Relaxed point defects in GeLi5S2 (P-3m1)

Each is one defect in a periodic cell, named by the atoms that it adds and removes. Nearby atoms may have rearranged, and its site needn't be the most stable one. Unless it was free, the lattice is the bulk crystal's, which may come from another functional.

One S vacancy (Ge14Li70S27), relaxed in r2SCAN+rVV10:
111
Lattice="-8.0331 -6.9569 0 10.0414 -3.4784 0 0 0 18.1743" pbc="T T T"
Ge -2.012 -8.114 0.555
Ge 2.009 -8.102 0.566
Ge -4.013 -4.636 0.555
Ge 0 -4.642 0.555
Ge 4.017 -4.638 0.551
Ge 8.021 -4.644 0.566
Ge 2.02 -1.167 0.566
Li -4.019 -6.952 1.749
Li -0.003 -6.961 1.749
Li 4.021 -6.958 1.747
Li -2.003 -3.479 1.749
Li 2.005 -3.482 1.747
Li 6.024 -3.474 1.747
Li 0 0 1.673
Li -2.012 -8.116 3.362
Li 2.009 -8.122 3.358
Li -4.015 -4.635 3.362
Li 0.002 -4.641 3.362
Li 4.017 -4.638 3.363
Li 8.037 -4.635 3.358
Li 2.004 -1.157 3.358
S -4.023 -6.954 4.184
S 0.001 -6.964 4.184
S 4.015 -6.962 4.183
S -2.002 -3.474 4.184
S 2.004 -3.474 4.183
S 6.03 -3.477 4.183
Li -0.009 -9.271 5
Li -6.016 -5.792 5
Li -2.008 -5.797 4.997
Li 2.007 -5.802 4.993
Li 6.029 -5.796 4.993
Li 0.001 -2.329 5
Li 4.013 -2.316 4.993
Li -4.018 -6.957 6.637
Li 0.001 -6.958 6.637
Li 4.016 -6.957 6.636
Li -2.008 -3.477 6.637
Li 2.008 -3.478 6.636
Li 6.025 -3.479 6.636
Li 0 0 6.647
S 0.003 -9.278 7.445
S -6.028 -5.799 7.445
S 0 -2.315 7.445
S -2.008 -5.797 7.451
S 2.008 -5.796 7.451
S 6.024 -5.799 7.451
S 4.018 -2.319 7.451
Li -2.008 -8.117 8.266
Li 2.008 -8.116 8.264
Li -4.017 -4.638 8.266
Li 0 -4.638 8.266
Li 4.017 -4.638 8.267
Li 8.033 -4.638 8.264
Li 2.009 -1.16 8.264
Li 0.001 -9.276 9.903
Li -6.026 -5.798 9.903
Li -2.008 -5.797 9.905
Li 2.008 -5.797 9.904
Li 6.025 -5.797 9.904
Li 0 -2.318 9.903
Li 4.017 -2.319 9.904
S -2.008 -8.116 10.721
S 2.008 -8.117 10.719
S -4.017 -4.638 10.721
S 0 -4.638 10.721
S 4.017 -4.638 10.722
S 8.034 -4.638 10.719
S 2.008 -1.159 10.719
Li -4.017 -6.957 11.536
Li 0 -6.957 11.536
Li 4.016 -6.958 11.535
Li -2.008 -3.478 11.536
Li 2.008 -3.478 11.535
Li 6.026 -3.478 11.535
Li 0 0 11.535
Li -2.008 -8.116 13.178
Li 2.008 -8.117 13.177
Li -4.017 -4.638 13.178
Li 0 -4.637 13.178
Li 4.017 -4.638 13.178
Li 8.034 -4.638 13.177
Li 2.008 -1.159 13.177
S -4.017 -6.957 13.993
S 0 -6.958 13.993
S 4.015 -6.959 13.991
S -2.008 -3.478 13.993
S 2.007 -3.476 13.991
S 6.028 -3.479 13.991
S 0 0 13.991
Li 0.002 -9.276 14.816
Li -6.026 -5.799 14.816
Li -2.008 -5.797 14.814
Li 2.008 -5.795 14.811
Li 6.023 -5.799 14.811
Li -0.001 -2.317 14.816
Li 4.019 -2.32 14.811
Li -4.019 -6.958 16.435
Li 0.002 -6.959 16.435
Li 4.009 -6.962 16.431
Li -2.008 -3.476 16.435
Li 2.008 -3.47 16.431
Li 6.033 -3.482 16.431
Li 0 0 16.433
Ge 0.003 -9.277 17.635
Ge -6.027 -5.799 17.635
Ge -2.008 -5.797 17.615
Ge 2.008 -5.79 17.612
Ge 6.018 -5.801 17.612
Ge -0.001 -2.316 17.635
Ge 4.023 -2.323 17.612
